Relaxed structures: P4/mbm V3B2(100) on P42/mnm MgSb2O6(001)

5 cells of V3B2(100) on 4 of MgSb2O6(001), with [01-1] along [110]; the film is strained by +3.2% and −2.1% in the plane and +0.1% along its normal. The learned potential PET-MAD placed the film on the substrate, for up to three pairs of terminations. DFT then relaxed up to 6 Å on each side of the interface, with the rest of the substrate held and the rest of the film rigid, and the same atoms of each slab alone.

The interface (40 B, 16 Mg, 96 O, 32 Sb and 60 V atoms), relaxed in r2SCAN+rVV10:
244
Lattice="4.6503 4.6503 0 -9.3006 9.3006 0 0 0 43.2" pbc="T T F"
O -1.277 3.37 6.826
O -3.37 5.928 6.83
O 1.28 5.928 6.83
O -5.927 8.02 6.826
O -1.277 8.02 6.826
O -8.02 10.578 6.83
O -3.37 10.578 6.83
O -5.927 12.67 6.826
Sb 0 0 7.266
Sb -4.65 4.65 7.266
Sb 0 4.65 7.266
Sb -4.65 9.3 7.266
Mg 2.325 2.324 8.44
Mg -2.326 6.974 8.44
Mg 2.324 6.974 8.44
Mg -2.326 11.624 8.44
O 0.914 3.735 8.741
O -0.915 5.564 8.742
O 3.736 5.564 8.742
O -3.736 8.385 8.741
O 0.914 8.385 8.741
O -5.565 10.214 8.742
O -0.915 10.214 8.742
O -3.736 13.035 8.741
O 1.405 1.403 10.238
O -1.405 3.246 10.237
O 3.245 3.246 10.237
O -3.246 6.054 10.238
O 1.405 6.054 10.238
O -6.056 7.896 10.237
O -1.405 7.896 10.237
O -3.246 10.704 10.238
Sb -4.649 4.649 10.277
Sb 0.001 4.649 10.277
Sb -9.299 9.299 10.277
Sb -4.649 9.299 10.277
O -0.921 0.924 11.742
Sb -2.325 2.325 11.736
Sb 2.326 2.325 11.736
O -3.727 3.727 11.743
O 0.923 3.727 11.743
O -5.571 5.574 11.742
O -0.921 5.574 11.742
Sb -6.975 6.975 11.736
Sb -2.325 6.975 11.736
O -8.377 8.378 11.743
O -3.727 8.378 11.743
O -5.571 10.225 11.742
Mg 0 0 13.306
O 1.437 1.437 13.306
O -1.437 3.213 13.306
O 3.213 3.213 13.306
Mg -4.65 4.65 13.306
Mg 0 4.65 13.306
O -3.213 6.087 13.306
O 1.437 6.087 13.306
O -6.087 7.864 13.306
O -1.437 7.864 13.306
Mg -4.65 9.301 13.306
O -3.213 10.737 13.306
O -0.921 0.921 14.891
Sb -2.325 2.325 14.856
Sb 2.325 2.325 14.856
O -3.729 3.729 14.891
O 0.921 3.729 14.891
O -5.571 5.571 14.891
O -0.921 5.571 14.891
Sb -6.975 6.975 14.856
Sb -2.325 6.975 14.856
O -8.38 8.38 14.891
O -3.729 8.38 14.891
O -5.571 10.221 14.891
O 1.404 1.404 16.347
O -1.404 3.246 16.347
O 3.246 3.246 16.347
O -3.246 6.055 16.347
O 1.404 6.055 16.347
O -6.055 7.896 16.347
O -1.404 7.896 16.347
O -3.246 10.705 16.347
Sb 0 0 16.382
Sb -4.65 4.65 16.382
Sb 0 4.65 16.382
Sb -4.65 9.301 16.382
O -0.888 0.888 17.933
Mg -2.325 2.325 17.933
Mg 2.325 2.325 17.933
O -3.762 3.762 17.933
O 0.888 3.762 17.933
O -5.539 5.539 17.933
O -0.888 5.539 17.933
Mg -6.975 6.975 17.933
Mg -2.325 6.975 17.933
O -8.412 8.412 17.933
O -3.762 8.412 17.933
O -5.539 10.189 17.933
O 3.21 3.296 19.535
Sb -4.635 4.635 19.469
Sb -0.033 4.61 19.492
O -3.255 6.048 19.458
O 1.393 5.997 19.547
O -1.369 7.863 19.459
Sb -9.29 9.3 19.505
Sb -4.629 9.359 19.459
O -3.268 10.8 19.534
O 1.406 1.412 19.555
O -1.441 3.212 19.559
O -6.048 7.965 19.562
Sb -2.331 6.984 20.911
O -3.653 8.463 20.896
O -1.009 10.178 20.861
O -5.518 10.352 20.947
Sb 2.313 2.376 21.033
O 0.858 3.712 21.042
O -0.978 5.544 20.961
O 3.73 5.556 21.017
O 0.846 8.313 21.011
Sb 2.275 6.906 21.06
Sb -6.936 7.032 21.073
O -8.392 8.393 21.058
O -3.52 6.059 22.193
Mg -4.436 9.551 22.389
O -5.824 8.034 22.505
Mg -0.386 9.332 22.529
O -1.444 3.076 22.601
O 3.1 3.346 22.64
Mg -0.223 4.702 22.63
O -1.603 7.743 22.568
O -7.72 10.656 22.596
Mg -0.015 0.069 22.672
O 1.33 6.024 22.661
O -2.849 10.708 22.662
Sb -3.01 6.741 23.914
O -1.781 5.196 23.981
O -5.102 10.426 24.007
Sb 1.728 7.481 24.075
Sb -6.769 11.475 24.162
O -4.93 5.807 24.338
O -4.005 12.828 24.259
Sb -6.071 7.51 24.416
O -0.268 1.242 24.499
O 0.324 4.307 25.088
V -3.808 11.154 25.145
O -0.532 7.11 25.223
V -0.263 2.627 25.651
V -8.827 9.273 25.698
O -2.568 9.879 25.682
V -1.205 5.395 25.76
V -1.979 8.145 25.854
B 2.297 6.747 26.447
B 3.201 3.953 26.617
B -4.264 7.646 26.613
B -3.301 4.823 26.651
B -5.223 10.459 26.656
V 1.138 4.774 26.81
V -5.397 5.664 26.78
V -7.292 11.306 26.845
V 0.192 7.579 26.925
V -6.289 8.497 26.867
V -3.494 9.479 27.543
V -2.618 6.627 27.642
V -4.447 12.223 27.631
V -0.775 1.053 27.671
V -1.7 3.838 27.693
B 0.377 2.99 27.983
B -0.529 5.748 27.999
B -1.458 8.562 28.026
B -7.99 9.493 27.978
B -2.374 11.394 28.074
V 2.536 3.679 28.678
V -3.992 4.664 28.703
V 1.626 6.487 28.663
V -4.916 7.44 28.666
V -5.843 10.213 28.671
B -0.848 2.573 29.299
B -1.778 5.362 29.311
B -2.733 8.173 29.277
B -3.644 10.941 29.275
B -4.577 13.723 29.293
V 1.196 1.706 29.681
V 0.286 4.5 29.695
V -0.654 7.29 29.696
V -7.169 8.227 29.701
V -1.588 10.082 29.697
V -2.506 3.572 30.479
V 3.065 5.43 30.471
V -3.443 6.368 30.476
V -4.369 9.158 30.468
V -5.295 11.942 30.469
B 1.929 3.496 30.873
B 1 6.291 30.869
B -5.513 7.225 30.873
B 0.063 9.079 30.884
B -6.445 10.015 30.872
V -0.242 2.778 31.516
V -1.172 5.568 31.516
V -2.102 8.358 31.516
V -8.612 9.288 31.516
V -3.032 11.149 31.516
B 3.163 3.915 32.13
B -3.347 4.845 32.13
B 2.233 6.705 32.13
B -4.277 7.635 32.13
B -5.207 10.425 32.13
V 1.081 4.77 32.535
V -5.43 5.7 32.535
V 0.151 7.56 32.535
V -6.36 8.49 32.535
V -7.29 11.281 32.535
V -0.754 1.058 33.309
V -1.684 3.849 33.309
V -2.614 6.639 33.309
V -3.544 9.429 33.309
V -4.474 12.219 33.309
B 0.371 2.984 33.771
B -0.559 5.774 33.771
B -1.489 8.564 33.771
B -8 9.494 33.771
B -2.419 11.354 33.771
V 2.543 3.705 34.305
V -3.967 4.635 34.305
V 1.613 6.495 34.305
V -4.897 7.426 34.305
V -5.827 10.216 34.305
B -0.913 2.553 34.995
B -1.843 5.343 34.995
B -2.773 8.133 34.995
B -3.703 10.923 34.995
B -4.633 13.713 34.995
V 1.181 1.704 35.428
V 0.251 4.495 35.428
V -0.679 7.285 35.428
V -7.189 8.215 35.428
V -1.609 10.075 35.428
V -2.64 3.528 36.092
V 2.94 5.388 36.092
V -3.57 6.318 36.092
V -4.5 9.109 36.092
V -5.431 11.899 36.092
B 1.965 3.513 36.335
B 1.035 6.303 36.335
B -5.475 7.233 36.335
B 0.105 9.093 36.335
B -6.405 10.024 36.335

The strained slab of P4/mbm V3B2(100) alone (40 B and 60 V atoms), relaxed in r2SCAN+rVV10:
100
Lattice="4.6503 4.6503 0 -9.3006 9.3006 0 0 0 24" pbc="T T F"
V -0.368 2.709 6.776
V -1.298 5.499 6.776
V -2.229 8.289 6.776
V -8.739 9.219 6.776
V -3.158 11.079 6.776
B 3.145 3.883 7.432
B -3.365 4.813 7.432
B 2.215 6.673 7.432
B -4.295 7.603 7.432
B -5.225 10.393 7.432
V 1.081 4.747 7.744
V -5.43 5.677 7.744
V 0.151 7.537 7.744
V -6.36 8.467 7.744
V -7.29 11.257 7.744
V -0.761 1.03 8.487
V -1.691 3.821 8.487
V -2.622 6.611 8.487
V -3.552 9.401 8.487
V -4.482 12.191 8.487
B 0.355 2.953 8.892
B -0.575 5.743 8.892
B -1.505 8.533 8.892
B -8.016 9.463 8.892
B -2.435 11.323 8.892
V 2.49 3.665 9.548
V -4.02 4.595 9.548
V 1.56 6.455 9.548
V -4.95 7.385 9.548
V -5.88 10.175 9.548
B -0.894 2.537 10.181
B -1.824 5.327 10.181
B -2.754 8.117 10.181
B -3.684 10.907 10.181
B -4.614 13.697 10.181
V 1.165 1.674 10.575
V 0.235 4.464 10.575
V -0.695 7.254 10.575
V -7.205 8.184 10.575
V -1.625 10.044 10.575
V -2.545 3.537 11.349
V 3.035 5.397 11.349
V -3.475 6.327 11.349
V -4.405 9.117 11.349
V -5.335 11.907 11.349
B 1.894 3.466 11.753
B 0.964 6.256 11.753
B -5.546 7.186 11.753
B 0.034 9.046 11.753
B -6.476 9.976 11.753
V -0.274 2.743 12.395
V -1.204 5.533 12.395
V -2.134 8.323 12.395
V -8.645 9.253 12.395
V -3.064 11.113 12.395
B 3.131 3.88 13.01
B -3.38 4.81 13.01
B 2.201 6.67 13.01
B -4.309 7.6 13.01
B -5.24 10.39 13.01
V 1.048 4.735 13.415
V -5.462 5.665 13.415
V 0.118 7.525 13.415
V -6.392 8.455 13.415
V -7.322 11.245 13.415
V -0.786 1.023 14.189
V -1.716 3.813 14.189
V -2.646 6.603 14.189
V -3.576 9.394 14.189
V -4.506 12.184 14.189
B 0.338 2.948 14.651
B -0.592 5.739 14.651
B -1.522 8.529 14.651
B -8.032 9.459 14.651
B -2.452 11.319 14.651
V 2.511 3.67 15.185
V -3.999 4.6 15.185
V 1.581 6.46 15.185
V -4.929 7.39 15.185
V -5.859 10.18 15.185
B -0.945 2.518 15.875
B -1.875 5.308 15.875
B -2.806 8.098 15.875
B -3.736 10.888 15.875
B -4.666 13.678 15.875
V 1.149 1.669 16.307
V 0.219 4.459 16.307
V -0.711 7.249 16.307
V -7.222 8.18 16.307
V -1.641 10.04 16.307
V -2.673 3.493 16.972
V 2.908 5.353 16.972
V -3.603 6.283 16.972
V -4.533 9.073 16.972
V -5.463 11.863 16.972
B 1.933 3.478 17.215
B 1.003 6.268 17.215
B -5.508 7.198 17.215
B 0.073 9.058 17.215
B -6.438 9.988 17.215

The interface (40 B, 16 Mg, 96 O, 32 Sb and 60 V atoms), relaxed in r2SCAN+rVV10:
244
Lattice="4.6503 4.6503 0 -9.3006 9.3006 0 0 0 43.2" pbc="T T F"
O -1.277 3.37 6.832
O -3.37 5.928 6.835
O 1.28 5.928 6.835
O -5.927 8.02 6.832
O -1.277 8.02 6.832
O -8.02 10.578 6.835
O -3.37 10.578 6.835
O -5.927 12.67 6.832
Sb 0 0 7.271
Sb -4.65 4.65 7.271
Sb 0 4.65 7.271
Sb -4.65 9.3 7.271
Mg 2.325 2.324 8.446
Mg -2.326 6.974 8.446
Mg 2.324 6.974 8.446
Mg -2.326 11.624 8.446
O 0.914 3.735 8.747
O -0.915 5.564 8.748
O 3.736 5.564 8.748
O -3.736 8.385 8.747
O 0.914 8.385 8.747
O -5.565 10.214 8.748
O -0.915 10.214 8.748
O -3.736 13.035 8.747
O 1.405 1.403 10.244
O -1.405 3.246 10.243
O 3.245 3.246 10.243
O -3.246 6.054 10.244
O 1.405 6.054 10.244
O -6.056 7.896 10.243
O -1.405 7.896 10.243
O -3.246 10.704 10.244
Sb -4.649 4.649 10.283
Sb 0.001 4.649 10.283
Sb -9.299 9.299 10.283
Sb -4.649 9.299 10.283
O -0.921 0.924 11.748
Sb -2.325 2.325 11.742
Sb 2.326 2.325 11.742
O -3.727 3.727 11.749
O 0.923 3.727 11.749
O -5.571 5.574 11.748
O -0.921 5.574 11.748
Sb -6.975 6.975 11.742
Sb -2.325 6.975 11.742
O -8.377 8.378 11.749
O -3.727 8.378 11.749
O -5.571 10.225 11.748
Mg 0 0 13.312
O 1.437 1.437 13.312
O -1.437 3.213 13.312
O 3.213 3.213 13.312
Mg -4.65 4.65 13.312
Mg 0 4.65 13.312
O -3.213 6.087 13.312
O 1.437 6.087 13.312
O -6.087 7.864 13.312
O -1.437 7.864 13.312
Mg -4.65 9.301 13.312
O -3.213 10.737 13.312
O -0.921 0.921 14.897
Sb -2.325 2.325 14.862
Sb 2.325 2.325 14.862
O -3.729 3.729 14.897
O 0.921 3.729 14.897
O -5.571 5.571 14.897
O -0.921 5.571 14.897
Sb -6.975 6.975 14.862
Sb -2.325 6.975 14.862
O -8.38 8.38 14.897
O -3.729 8.38 14.897
O -5.571 10.221 14.897
Sb 0 0 16.388
O 1.404 1.404 16.353
O -1.404 3.246 16.353
O 3.246 3.246 16.353
Sb -4.65 4.65 16.388
Sb 0 4.65 16.388
O -3.246 6.055 16.353
O 1.404 6.055 16.353
O -6.055 7.896 16.353
O -1.404 7.896 16.353
Sb -4.65 9.301 16.388
O -3.246 10.705 16.353
O -0.888 0.888 17.938
Mg -2.325 2.325 17.938
Mg 2.325 2.325 17.938
O -3.762 3.762 17.938
O 0.888 3.762 17.938
O -5.539 5.539 17.938
O -0.888 5.539 17.938
Mg -6.975 6.975 17.938
Mg -2.325 6.975 17.938
O -8.412 8.412 17.938
O -3.762 8.412 17.938
O -5.539 10.189 17.938
O -1.403 3.227 19.528
O 3.229 3.259 19.54
Sb -0.001 4.627 19.483
Sb 4.646 4.646 19.489
O -3.286 6.037 19.472
O 1.395 6.034 19.538
O -6.018 7.937 19.529
O -1.405 7.869 19.492
Sb -4.62 9.35 19.481
Sb -0.033 9.286 19.481
O -7.88 10.688 19.552
O -3.203 10.741 19.552
Sb -2.363 6.931 20.922
O 0.894 8.33 20.949
O -3.662 8.421 20.949
O 0.914 3.729 21.008
O -0.958 5.538 20.971
O 3.712 5.56 20.989
Sb 2.321 6.955 21.021
Sb -6.919 7.058 21.03
O -0.95 10.196 21.015
O -5.457 10.317 20.998
O -3.742 13.032 21.001
Sb -6.971 11.622 21.05
O -3.367 5.992 22.406
O -1.458 7.724 22.478
O -6.007 8.179 22.457
Mg -4.375 9.441 22.547
O 1.418 1.433 22.572
O -1.479 3.233 22.558
Mg -0.031 4.631 22.567
Mg 4.609 4.677 22.582
O 1.369 6.074 22.61
Mg 0.024 9.048 22.589
O -6.087 12.485 22.617
O -3.011 10.952 22.735
Sb -2.493 6.852 23.955
O -3.619 8.396 24.024
O 3.679 5.34 24.154
Sb 2.371 6.835 24.21
Sb -6.488 7.291 24.175
Sb -6.776 11.368 24.236
O 0.401 8.196 24.45
O -7.864 8.697 24.911
O -4.445 10.317 25.125
O 0.681 2.493 25.167
O -0.251 5.125 25.17
O -1.423 9.639 25.475
V -0.146 0.659 25.936
V -3.119 8.927 25.877
V -0.829 3.521 26.09
V -0.249 8.324 26.078
V -3.881 11.901 26.133
V -1.755 6.128 26.163
B -4.956 9.978 26.421
B 2.627 6.252 26.549
B -3.789 7.021 26.514
B -5.802 12.699 26.5
B -2.787 4.336 26.563
V 0.518 5.474 26.93
V -6.103 6.277 26.897
V 1.4 2.696 26.992
V -7.052 9.144 26.954
B -3.598 10.31 27.631
B -0.759 1.971 27.687
B -2.617 7.548 27.651
B -4.555 13.158 27.698
B -1.645 4.731 27.776
V 2.695 4.687 28.049
V -3.778 5.589 28.038
V -4.778 8.357 27.96
V 1.815 7.484 28.064
V -5.703 11.176 28.057
V 0.879 0.962 28.814
V -0.03 3.747 28.845
V -0.956 6.588 28.783
V -1.92 9.327 28.785
V -2.881 12.113 28.79
B 1.998 2.895 29.223
B 1.069 5.695 29.204
B -5.459 6.595 29.172
B 0.15 8.476 29.244
B -6.386 9.378 29.185
V -3.267 7.329 29.842
V -4.199 10.107 29.83
V -1.392 1.762 29.872
V -2.325 4.555 29.88
V -5.126 12.917 29.872
B -2.027 10.833 30.446
B 0.773 2.473 30.483
B -0.163 5.287 30.466
B -1.089 8.064 30.469
B -7.606 8.978 30.467
V -5.529 8.123 30.84
V 1.906 4.413 30.872
V -4.596 5.348 30.862
V 0.985 7.204 30.877
V -6.459 10.913 30.863
V 0.05 0.688 31.673
V -0.88 3.478 31.673
V -1.81 6.269 31.673
V -2.74 9.059 31.673
V -3.67 11.849 31.673
B -2.946 4.34 32.064
B 2.634 6.2 32.064
B -3.877 7.131 32.064
B -4.807 9.921 32.064
B -5.737 12.711 32.064
V 1.391 2.685 32.673
V 0.461 5.475 32.673
V -6.05 6.405 32.673
V -0.469 8.265 32.673
V -6.98 9.195 32.673
B -0.791 1.959 33.341
B -1.721 4.749 33.341
B -2.651 7.539 33.341
B -3.581 10.329 33.341
B -4.511 13.12 33.341
V 2.743 4.686 33.717
V -3.767 5.616 33.717
V 1.813 7.476 33.717
V -4.697 8.406 33.717
V -5.628 11.197 33.717
V 0.86 0.959 34.494
V -0.07 3.749 34.494
V -1 6.54 34.494
V -1.931 9.33 34.494
V -2.861 12.12 34.494
B 2.055 2.906 34.855
B 1.125 5.697 34.855
B -5.386 6.627 34.855
B 0.195 8.487 34.855
B -6.316 9.417 34.855
V -1.39 1.754 35.641
V -2.32 4.545 35.641
V -3.25 7.335 35.641
V -4.18 10.125 35.641
V -5.11 12.915 35.641
B 0.848 2.504 36.032
B -0.082 5.295 36.032
B -1.012 8.085 36.032
B -7.523 9.015 36.032
B -1.942 10.875 36.032
V 1.788 4.366 36.416
V -4.722 5.296 36.416
V 0.858 7.156 36.416
V -5.652 8.086 36.416
V -6.582 10.876 36.416

The strained slab of P4/mbm V3B2(100) alone (40 B and 60 V atoms), relaxed in r2SCAN+rVV10:
100
Lattice="4.6503 4.6503 0 -9.3006 9.3006 0 0 0 24" pbc="T T F"
V -0.037 0.683 6.843
V -0.967 3.474 6.843
V -1.897 6.264 6.843
V -2.827 9.054 6.843
V -3.757 11.844 6.843
B -2.853 4.394 7.22
B 2.727 6.254 7.22
B -3.783 7.184 7.22
B -4.713 9.974 7.22
B -5.643 12.765 7.22
V 1.376 2.706 7.628
V 0.446 5.496 7.628
V -6.065 6.426 7.628
V -0.484 8.287 7.628
V -6.995 9.217 7.628
B -0.731 2.002 8.421
B -1.661 4.792 8.421
B -2.591 7.582 8.421
B -3.521 10.372 8.421
B -4.452 13.162 8.421
V 2.703 4.696 8.753
V -3.807 5.626 8.753
V 1.773 7.486 8.753
V -4.737 8.416 8.753
V -5.667 11.206 8.753
V 0.877 0.987 9.546
V -0.053 3.777 9.546
V -0.983 6.567 9.546
V -7.494 7.497 9.546
V -1.913 9.357 9.546
B 1.985 2.908 9.921
B 1.054 5.698 9.921
B -5.456 6.628 9.921
B 0.124 8.488 9.921
B -6.386 9.418 9.921
V -1.411 1.774 10.58
V -2.341 4.564 10.58
V -3.271 7.355 10.58
V -4.201 10.145 10.58
V -5.131 12.935 10.58
B 0.764 2.499 11.2
B -0.166 5.289 11.2
B -1.096 8.079 11.2
B -7.606 9.009 11.2
B -2.026 10.869 11.2
V 1.904 4.431 11.587
V -4.607 5.361 11.587
V 0.974 7.221 11.587
V -5.537 8.151 11.587
V -6.467 10.941 11.587
V 0.042 0.709 12.402
V -0.889 3.499 12.402
V -1.819 6.289 12.402
V -2.749 9.079 12.402
V -3.679 11.87 12.402
B -2.955 4.361 12.793
B 2.625 6.221 12.793
B -3.885 7.151 12.793
B -4.815 9.941 12.793
B -5.745 12.732 12.793
V 1.382 2.705 13.401
V 0.452 5.496 13.401
V -6.058 6.426 13.401
V -0.478 8.286 13.401
V -6.988 9.216 13.401
B -0.799 1.98 14.069
B -1.73 4.77 14.069
B -2.66 7.56 14.069
B -3.59 10.35 14.069
B -4.52 13.14 14.069
V -2.846 2.847 14.446
V 2.735 4.707 14.446
V -3.776 5.637 14.446
V -4.706 8.427 14.446
V -5.636 11.217 14.446
V 0.851 0.98 15.222
V -0.079 3.77 15.222
V -1.009 6.56 15.222
V -1.939 9.35 15.222
V -2.869 12.141 15.222
B 2.046 2.927 15.584
B 1.116 5.717 15.584
B -5.394 6.647 15.584
B 0.186 8.507 15.584
B -6.324 9.438 15.584
V -1.398 1.775 16.37
V -2.328 4.565 16.37
V -3.259 7.355 16.37
V -4.189 10.146 16.37
V -5.119 12.936 16.37
B 0.839 2.525 16.76
B -0.091 5.315 16.76
B -1.021 8.105 16.76
B -7.531 9.036 16.76
B -1.951 10.896 16.76
V 1.78 4.387 17.144
V -4.73 5.317 17.144
V 0.85 7.177 17.144
V -5.66 8.107 17.144
V -6.59 10.897 17.144

The interface (40 B, 16 Mg, 96 O, 32 Sb and 60 V atoms), relaxed in r2SCAN+rVV10:
244
Lattice="4.6503 4.6503 0 -9.3006 9.3006 0 0 0 43.2" pbc="T T F"
O -1.277 3.37 6.913
O -3.37 5.928 6.917
O 1.28 5.928 6.917
O -5.927 8.02 6.913
O -1.277 8.02 6.913
O -8.02 10.578 6.917
O -3.37 10.578 6.917
O -5.927 12.67 6.913
Sb 0 0 7.353
Sb -4.65 4.65 7.353
Sb 0 4.65 7.353
Sb -4.65 9.3 7.353
Mg 2.325 2.324 8.527
Mg -2.326 6.974 8.527
Mg 2.324 6.974 8.527
Mg -2.326 11.624 8.527
O 0.914 3.735 8.828
O -0.915 5.564 8.829
O 3.736 5.564 8.829
O -3.736 8.385 8.828
O 0.914 8.385 8.828
O -5.565 10.214 8.829
O -0.915 10.214 8.829
O -3.736 13.035 8.828
O 1.405 1.403 10.325
O -1.405 3.246 10.324
O 3.245 3.246 10.324
O -3.246 6.054 10.325
O 1.405 6.054 10.325
O -6.056 7.896 10.324
O -1.405 7.896 10.324
O -3.246 10.704 10.325
Sb -4.649 4.649 10.364
Sb 0.001 4.649 10.364
Sb -9.299 9.299 10.364
Sb -4.649 9.299 10.364
O -0.921 0.924 11.829
Sb -2.325 2.325 11.823
Sb 2.326 2.325 11.823
O -3.727 3.727 11.83
O 0.923 3.727 11.83
O -5.571 5.574 11.829
O -0.921 5.574 11.829
Sb -6.975 6.975 11.823
Sb -2.325 6.975 11.823
O -8.377 8.378 11.83
O -3.727 8.378 11.83
O -5.571 10.225 11.829
Mg 0 0 13.393
O 1.437 1.437 13.393
O -1.437 3.213 13.393
O 3.213 3.213 13.393
Mg -4.65 4.65 13.393
Mg 0 4.65 13.393
O -3.213 6.087 13.393
O 1.437 6.087 13.393
O -6.087 7.864 13.393
O -1.437 7.864 13.393
Mg -4.65 9.301 13.393
O -3.213 10.737 13.393
Sb -2.325 2.325 14.943
Sb 2.325 2.325 14.943
Sb -6.975 6.975 14.943
Sb -2.325 6.975 14.943
O -0.921 0.921 14.978
O -3.729 3.729 14.978
O 0.921 3.729 14.978
O -5.571 5.571 14.978
O -0.921 5.571 14.978
O -8.38 8.38 14.978
O -3.729 8.38 14.978
O -5.571 10.221 14.978
O 1.404 1.404 16.434
O -1.404 3.246 16.434
O 3.246 3.246 16.434
O -3.246 6.055 16.434
O 1.404 6.055 16.434
O -6.055 7.896 16.434
O -1.404 7.896 16.434
O -3.246 10.705 16.434
Sb 0 0 16.469
Sb -4.65 4.65 16.469
Sb 0 4.65 16.469
Sb -4.65 9.301 16.469
O -0.888 0.888 18.02
Mg -2.325 2.325 18.02
Mg 2.325 2.325 18.02
O -3.762 3.762 18.02
O 0.888 3.762 18.02
O -5.539 5.539 18.02
O -0.888 5.539 18.02
Mg -6.975 6.975 18.02
Mg -2.325 6.975 18.02
O -8.412 8.412 18.02
O -3.762 8.412 18.02
O -5.539 10.189 18.02
O -3.286 10.699 19.539
Sb 0.017 0.041 19.565
O 1.383 1.473 19.595
O -1.393 3.301 19.624
Sb 0.022 4.696 19.587
O -3.301 5.976 19.6
O 1.401 6.127 19.638
O -1.453 7.828 19.632
O -6.043 7.861 19.559
Sb -0.062 9.226 19.567
Sb -4.677 9.295 19.564
O -6.021 12.562 19.645
O -8.3 8.444 21.021
O -1.033 10.126 21.042
Sb -2.369 11.61 20.988
O -0.904 0.961 21.069
Sb -2.268 2.378 21.127
Sb 2.323 2.369 21.135
O 1.012 3.885 21.085
O -0.935 5.603 21.127
Sb -2.462 6.883 21.097
O -3.799 8.346 21.051
O 0.87 8.34 21.122
O -5.602 10.211 21.052
O -6.017 7.76 22.534
O -3.347 10.74 22.469
O 1.464 1.634 22.601
O -1.29 3.331 22.611
Mg -0.254 9.065 22.646
Mg -9.044 9.496 22.622
O -5.872 12.693 22.639
Mg 0.164 4.753 22.727
O -3.561 5.992 22.671
O -1.767 7.752 22.674
Mg -4.774 9.336 22.706
O 1.6 6.212 22.791
Sb -2.127 11.335 23.981
O -3.607 12.84 24.145
Sb -1.942 2.437 24.317
Sb -2.973 7.041 24.269
O -6 10.049 24.28
Sb -5.54 12.133 24.436
O -0.735 0.881 24.608
O -0.918 8.524 24.73
O -3.655 8.908 24.668
O 0.863 3.143 24.761
O -0.105 5.679 24.76
O -3.444 4.666 25.326
B -6.402 9.864 25.585
B 0.898 6.062 25.707
B -0.024 8.862 25.719
B 1.77 3.377 25.8
B -5.519 7.062 25.846
V 0.587 1.492 26.014
V -2.165 9.663 25.982
V -0.23 4.187 26.125
V -1.082 6.917 26.113
V -7.586 7.905 26.15
V -4.617 8.848 26.714
V -2.871 3.293 26.802
V 2.658 5.163 26.827
V -3.826 6.047 26.825
V -5.772 11.713 26.912
B -0.894 2.413 27.291
B -1.753 5.214 27.338
B -2.702 7.963 27.302
B -3.655 10.804 27.255
B -4.602 13.586 27.268
V -7.082 9.662 27.726
V 1.264 3.15 27.903
V 0.379 5.932 27.882
V -6.155 6.852 27.867
V -0.574 8.713 27.868
B -4.906 10.358 28.445
B 3.451 3.882 28.497
B -3.044 4.787 28.484
B 2.532 6.637 28.499
B -3.973 7.599 28.477
V -0.05 1.142 28.9
V -0.99 3.924 28.919
V -1.912 6.718 28.918
V -2.837 9.51 28.9
V -3.786 12.306 28.905
V -5.624 8.588 29.647
V 1.815 4.869 29.69
V -4.69 5.793 29.657
V 0.895 7.657 29.672
V -6.554 11.371 29.666
B 0.675 2.93 30.092
B -0.25 5.723 30.087
B -1.183 8.514 30.082
B -7.684 9.449 30.05
B -2.118 11.303 30.076
V -1.508 2.208 30.716
V -2.439 5.001 30.71
V -3.37 7.789 30.705
V -4.301 10.575 30.695
V -5.224 13.369 30.705
B 1.907 3.346 31.343
B 0.977 6.136 31.343
B -5.533 7.066 31.343
B 0.047 8.926 31.343
B -6.463 9.856 31.343
V 0.768 1.415 31.733
V -0.162 4.206 31.733
V -1.092 6.996 31.733
V -7.602 7.926 31.733
V -2.022 9.786 31.733
V -2.951 3.276 32.524
V 2.63 5.136 32.524
V -3.881 6.066 32.524
V -4.811 8.856 32.524
V -5.741 11.646 32.524
B -0.889 2.413 32.922
B -1.819 5.204 32.922
B -2.749 7.994 32.922
B -3.679 10.784 32.922
B -4.609 13.574 32.922
V 1.303 3.142 33.547
V 0.373 5.932 33.547
V -6.137 6.862 33.547
V -0.557 8.722 33.547
V -7.067 9.652 33.547
B 3.431 3.852 34.223
B -3.08 4.782 34.223
B 2.501 6.642 34.223
B -4.01 7.572 34.223
B -4.94 10.362 34.223
V -0.096 1.126 34.597
V -1.026 3.916 34.597
V -1.956 6.707 34.597
V -2.886 9.497 34.597
V -3.816 12.287 34.597
V 1.775 4.848 35.349
V -4.735 5.778 35.349
V 0.845 7.639 35.349
V -5.665 8.569 35.349
V -6.596 11.359 35.349
B 0.683 2.936 35.644
B -0.247 5.726 35.644
B -1.177 8.517 35.644
B -7.687 9.447 35.644
B -2.107 11.307 35.644
V -1.294 2.271 36.321
V -2.224 5.061 36.321
V -3.154 7.851 36.321
V -4.084 10.641 36.321
V -5.014 13.431 36.321
